Relaxed structures: KNbO3/BaTiO3 on PbHfO3(001)

Each layer is strained to the substrate's lattice, and an alloy is one ordered cell. In a superlattice, the layers' middles were held while the interfaces relaxed.

A superlattice of the two layers (Ba11K13Nb13O72Ti11), relaxed in r2SCAN:
120
Lattice="5.814 0 0 0 5.814 0 0 0 47.2582" pbc="T T T"
O 1.463 1.463 0.026
O 4.352 1.463 0.025
O 1.463 4.351 0.026
O 4.351 4.352 0.025
O 0 0 1.937
Ba 2.907 0 1.958
Ba 0 2.907 1.958
O 2.907 2.907 1.989
Ti 0 0 3.918
O 1.451 1.451 3.921
O 4.363 1.451 3.921
Ti 2.907 2.907 3.926
O 1.451 4.363 3.921
O 4.363 4.363 3.921
O 0 0 5.875
Ba 2.907 0 5.877
Ba 0 2.907 5.877
O 2.907 2.907 5.881
Ti 0 0 7.834
O 1.454 1.454 7.834
O 4.361 1.453 7.835
Ti 2.907 2.907 7.834
O 1.453 4.361 7.834
O 4.36 4.36 7.835
O 0 0 9.793
Ba 2.907 0 9.793
Ba 0 2.907 9.793
O 2.907 2.907 9.793
Ti 0 0 11.752
O 1.454 1.454 11.752
O 4.361 1.453 11.751
Ti 2.907 2.907 11.752
O 1.453 4.361 11.752
O 4.36 4.36 11.751
O 0 0 13.71
Ba 2.907 0 13.71
Ba 0 2.907 13.71
O 2.907 2.907 13.71
Ti 0 0 15.662
O 1.454 1.453 15.664
O 4.36 1.453 15.665
Ti 2.907 2.907 15.662
O 1.454 4.361 15.664
O 4.36 4.361 15.665
O 0 0 17.626
Ba 0 2.907 17.62
O 2.907 2.907 17.626
Ba 2.907 0 17.663
Ti 0 0 19.558
O 1.44 1.467 19.569
O 4.374 1.467 19.569
Ti 2.907 2.907 19.558
O 1.44 4.347 19.569
O 4.374 4.347 19.569
K 2.907 0 21.489
Ba 0 2.907 21.473
O 0 0 21.572
O 2.907 2.907 21.572
Nb 0 0 23.512
O 1.441 1.466 23.516
O 4.373 1.466 23.516
Nb 2.907 2.907 23.512
O 1.441 4.348 23.516
O 4.373 4.348 23.516
O 0 0 25.504
K 2.907 0 25.509
K 0 2.907 25.531
O 2.907 2.907 25.504
Nb 0 0 27.479
O 1.454 1.453 27.48
O 4.36 1.453 27.48
Nb 2.907 2.907 27.479
O 1.454 4.361 27.48
O 4.36 4.361 27.48
O 0 0 29.458
K 2.907 0 29.459
K 0 2.907 29.46
O 2.907 2.907 29.458
Nb 0 0 31.434
O 1.454 1.453 31.435
O 4.361 1.454 31.434
Nb 2.907 2.907 31.434
O 1.453 4.36 31.435
O 4.36 4.361 31.434
O 0 0 33.412
K 2.907 0 33.412
K 0 2.907 33.412
O 2.907 2.907 33.412
Nb 0 0 35.39
O 1.454 1.453 35.39
O 4.361 1.454 35.391
Nb 2.907 2.907 35.39
O 1.453 4.36 35.39
O 4.36 4.361 35.391
O 0 0 37.368
K 2.907 0 37.368
K 0 2.907 37.368
O 2.907 2.907 37.368
O 1.459 1.458 39.347
O 4.356 1.459 39.346
Nb 2.907 2.907 39.324
O 1.458 4.355 39.347
O 4.355 4.356 39.346
Nb 0 0 39.368
O 0 0 41.316
K 2.907 0 41.323
K 0 2.907 41.323
O 2.907 2.907 41.331
Nb 0 0 43.35
O 1.454 1.454 43.304
O 4.36 1.454 43.304
Nb 2.907 2.907 43.26
O 1.454 4.36 43.304
O 4.36 4.36 43.304
O 0 0 45.291
K 2.907 0 45.274
K 0 2.907 45.274
O 2.907 2.907 45.273
Ti 0 0 47.234
Nb 2.907 2.907 47.19
